Relaxed structures: Ge/In0.3125Ga0.6875As0.625P0.375 on GaAs(110)

Each layer is strained to the substrate's lattice, and an alloy is one quasirandom cell.

A superlattice of the two layers (As20Ga22Ge64In10P12), relaxed in r2SCAN:
128
Lattice="7.9917 0 0 0 11.302 0 0 0 32.2144" pbc="T T T"
Ge 3.994 0.02 0.998
Ge 5.991 4.351 1.032
Ge 2.013 9.904 0.962
Ge 5.983 9.917 0.995
Ge 2.006 4.35 1.072
Ge 0.006 5.748 1.069
Ge 3.995 5.756 1.053
Ge 0.006 11.286 1.06
Ge 0.004 1.528 2.98
Ge 3.998 1.541 2.956
Ge 6 2.954 3.029
Ge 0.001 7.187 3.04
Ge 4.002 7.189 3.031
Ge 2.004 8.584 3.018
Ge 5.994 8.591 3.04
Ge 1.998 2.951 3.055
Ge 0.003 0.122 4.992
Ge 3.999 0.121 4.976
Ge 5.998 4.335 5.043
Ge 3.999 5.745 5.01
Ge 0.002 5.752 5.023
Ge 2.001 10.008 5.01
Ge 5.997 10.011 5.026
Ge 1.999 4.338 5.057
Ge 0.004 1.522 7
Ge 3.997 1.518 7.002
Ge 2.002 2.932 7.045
Ge 5.996 2.929 7.037
Ge 0.002 7.177 7.012
Ge 3.999 7.172 7.001
Ge 2.003 8.59 7.016
Ge 5.994 8.59 7.023
Ge 0.002 0.102 8.988
Ge 3.998 0.106 9.01
Ge 5.994 4.346 9.031
Ge 2.002 4.35 9.032
Ge 0.001 5.763 9.011
Ge 3.999 5.766 9.005
Ge 2 9.995 9.029
Ge 5.995 9.997 9.029
Ge 0.002 1.509 10.98
Ge 3.996 1.513 11.019
Ge 1.997 2.927 11.02
Ge 5.997 2.928 11.029
Ge 3.999 7.187 10.996
Ge 7.99 7.176 11.005
Ge 1.997 8.589 11.043
Ge 5.997 8.597 11.041
Ge 0.008 0.12 12.986
Ge 3.989 0.116 13.037
Ge 2.004 4.364 12.997
Ge 5.987 4.364 13.016
Ge 0.001 5.778 13.004
Ge 3.994 5.774 12.978
Ge 1.998 9.994 13.065
Ge 5.994 10.009 13.056
Ge 0.007 1.535 14.961
Ge 2.019 2.921 14.969
Ge 5.972 2.886 14.97
Ge 3.997 7.081 15.031
Ge 7.987 7.111 15.05
Ge 5.971 8.509 15.016
Ge 3.989 1.452 15.09
Ge 2.018 8.516 15.052
P 2 4.248 16.909
Ga 0.03 5.597 16.952
Ga 3.96 5.603 16.968
P 2.101 9.8 17.043
P 5.889 9.772 16.997
Ga 4.009 11.214 17.018
In 7.978 11.203 16.956
As 5.983 4.165 17.056
In 2.068 2.698 18.919
As 0.018 7.102 18.882
Ga 5.954 8.41 18.939
Ga 5.901 2.626 18.998
As 3.978 6.99 19
Ga 2.038 8.466 19.016
P 4.06 1.148 19.051
As 7.912 1.274 19.144
As 5.867 4.133 20.91
As 2.102 4.218 20.997
In 7.959 5.645 21.016
Ga 4.006 5.656 21.026
As 5.983 9.729 21.033
P 2.021 9.76 21.037
Ga 0.042 11.08 21.049
Ga 3.969 11.147 21.061
As 0.017 1.188 23.003
In 5.918 2.674 23.046
P 3.982 1.078 23.1
In 2.077 2.718 23.09
As 3.998 6.97 23.081
Ga 2.042 8.447 23.072
Ga 5.956 8.406 23.117
As 0.003 7.078 23.176
P 2.005 4.272 25.077
Ga 0.035 5.587 25.113
Ga 3.96 5.586 25.117
P 2.117 9.72 25.092
P 5.875 9.703 25.082
Ga 4.006 11.117 25.104
As 5.983 4.181 25.17
In 7.982 11.075 25.151
As 0.015 7.101 27.02
Ga 5.95 8.398 27.036
P 4.062 1.164 27.079
In 2.071 2.72 27.062
Ga 5.898 2.654 27.097
As 3.979 6.986 27.13
Ga 2.041 8.455 27.087
As 7.911 1.293 27.251
As 5.866 4.106 29.04
In 7.953 5.614 29.138
As 5.984 9.734 29.098
P 2.019 9.777 29.077
Ga 3.976 11.149 29.101
As 2.099 4.201 29.162
Ga 4.008 5.635 29.157
Ga 0.035 11.08 29.159
P 3.991 1.128 31.13
Ga 2.024 8.535 31.139
As 0.006 1.171 31.161
In 5.93 2.728 31.226
As 4 7.057 31.17
Ga 5.976 8.5 31.227
In 2.063 2.733 31.277
As 0.004 7.127 31.258
